Relaxed surfaces of Ga3Se4 (P-43m)

Miller indices refer to the conventional cell with roughly a = 5.7 Å. A slab's termination, or an adsorbate's site, needn't be the most stable one. Unless it was free, the lattice is the bulk crystal's, which may come from another functional.

A (100) slab with H added as an adsorbate (12 Ga, 1 H and 16 Se atoms), relaxed in RPBE with the first 19 atoms held:
29
Lattice="8.2308 0 0 0 8.2308 0 0 0 25.5802" pbc="T T F"
Ga 4.115 0 5.635
Se 2.101 4.115 7.295
Se 6.13 4.115 7.295
Se 1.939 0 7.366
Se 6.292 0 7.366
Ga 2.062 2.132 8.705
Ga 6.169 2.132 8.705
Ga 2.062 6.099 8.705
Ga 6.169 6.099 8.705
Se 0 2.001 10.239
Se 4.115 2.12 10.241
Se 4.115 6.111 10.241
Se 0 6.23 10.239
Ga 4.115 0 11.533
Ga 0 4.115 11.548
Se 2.001 0 12.841
Se 6.23 0 12.841
Se 2.12 4.115 12.839
Se 6.111 4.115 12.839
Ga 1.978 2.071 14.324
Ga 6.256 2.071 14.317
Ga 2.1 6.175 14.372
Ga 6.127 6.175 14.368
Se 8.225 6.309 15.747
H 4.127 0.588 15.822
Se 8.228 1.976 15.815
Se 4.122 2.096 15.786
Se 4.117 6.132 15.791
Ga 8.202 4.21 17.521

A (100) slab with H added as an adsorbate (12 Ga, 1 H and 16 Se atoms), relaxed in RPBE with the first 19 atoms held:
29
Lattice="8.2308 0 0 0 8.2308 0 0 0 25.5802" pbc="T T F"
Ga 4.115 0 5.635
Se 2.101 4.115 7.295
Se 6.13 4.115 7.295
Se 1.939 0 7.366
Se 6.292 0 7.366
Ga 2.062 2.132 8.705
Ga 6.169 2.132 8.705
Ga 2.062 6.099 8.705
Ga 6.169 6.099 8.705
Se 0 2.001 10.239
Se 4.115 2.12 10.241
Se 4.115 6.111 10.241
Se 0 6.23 10.239
Ga 4.115 0 11.533
Ga 0 4.115 11.548
Se 2.001 0 12.841
Se 6.23 0 12.841
Se 2.12 4.115 12.839
Se 6.111 4.115 12.839
Ga 2.042 2.078 14.342
Ga 6.187 2.078 14.343
Ga 2.042 6.153 14.342
Ga 6.187 6.153 14.343
H 4.115 4.115 15.717
Se 0 1.952 15.775
Se 4.115 2.305 15.768
Se 4.115 5.926 15.768
Se 0 6.278 15.775
Ga 0.001 4.115 17.517

A (100) slab with H added as an adsorbate (12 Ga, 1 H and 16 Se atoms), relaxed in RPBE with the first 19 atoms held:
29
Lattice="8.2308 0 0 0 8.2308 0 0 0 25.5802" pbc="T T F"
Ga 4.115 0 5.635
Se 2.101 4.115 7.295
Se 6.13 4.115 7.295
Se 1.939 0 7.366
Se 6.292 0 7.366
Ga 2.062 2.132 8.705
Ga 6.169 2.132 8.705
Ga 2.062 6.099 8.705
Ga 6.169 6.099 8.705
Se 0 2.001 10.239
Se 4.115 2.12 10.241
Se 4.115 6.111 10.241
Se 0 6.23 10.239
Ga 4.115 0 11.533
Ga 0 4.115 11.548
Se 2.001 0 12.841
Se 6.23 0 12.841
Se 2.12 4.115 12.839
Se 6.111 4.115 12.839
Ga 2.223 2.066 14.336
Ga 6.01 2.069 14.343
Ga 2.223 6.165 14.336
Ga 6.01 6.162 14.343
Se 0.011 1.976 15.738
Se 0.011 6.254 15.738
Se 4.111 2.097 15.841
Se 4.111 6.133 15.841
Ga 0.115 4.115 16.832
H 0.202 4.115 18.391

A (100) slab with OH added as an adsorbate (12 Ga, 1 H, 1 O and 16 Se atoms), relaxed in RPBE with the first 19 atoms held:
30
Lattice="8.2308 0 0 0 8.2308 0 0 0 25.5802" pbc="T T F"
Ga 4.115 0 5.635
Se 2.101 4.115 7.295
Se 6.13 4.115 7.295
Se 1.939 0 7.366
Se 6.292 0 7.366
Ga 2.062 2.132 8.705
Ga 6.169 2.132 8.705
Ga 2.062 6.099 8.705
Ga 6.169 6.099 8.705
Se 0 2.001 10.239
Se 4.115 2.12 10.241
Se 4.115 6.111 10.241
Se 0 6.23 10.239
Ga 4.115 0 11.533
Ga 0 4.115 11.548
Se 2.001 0 12.841
Se 6.23 0 12.841
Se 2.12 4.115 12.839
Se 6.111 4.115 12.839
Ga 2.229 2.064 14.335
Ga 6.001 2.064 14.335
Ga 2.23 6.166 14.346
Ga 6.001 6.166 14.346
Se 0 1.933 15.728
Se 0 6.266 15.743
Se 4.115 2.099 15.839
Se 4.115 6.129 15.848
Ga 0 4.089 16.758
O 0 3.985 18.561
H 0 4.867 18.971

A (100) slab (12 Ga and 16 Se atoms), relaxed in RPBE with the first 19 atoms held:
28
Lattice="8.2308 0 0 0 8.2308 0 0 0 25.5802" pbc="T T F"
Ga 4.115 0 5.635
Se 2.101 4.115 7.295
Se 6.13 4.115 7.295
Se 1.939 0 7.366
Se 6.292 0 7.366
Ga 2.062 2.132 8.705
Ga 6.169 2.132 8.705
Ga 2.062 6.099 8.705
Ga 6.169 6.099 8.705
Se 0 2.001 10.239
Se 4.115 2.12 10.241
Se 4.115 6.111 10.241
Se 0 6.23 10.239
Ga 4.115 0 11.533
Ga 0 4.115 11.548
Se 2.001 0 12.841
Se 6.23 0 12.841
Se 2.12 4.115 12.839
Se 6.111 4.115 12.839
Ga 2.129 2.06 14.374
Ga 6.1 2.061 14.374
Ga 2.13 6.17 14.373
Ga 6.1 6.169 14.373
Se 0.001 1.941 15.715
Se 0.001 6.289 15.714
Se 4.113 2.105 15.782
Se 4.114 6.125 15.782
Ga 0.035 4.116 17.451
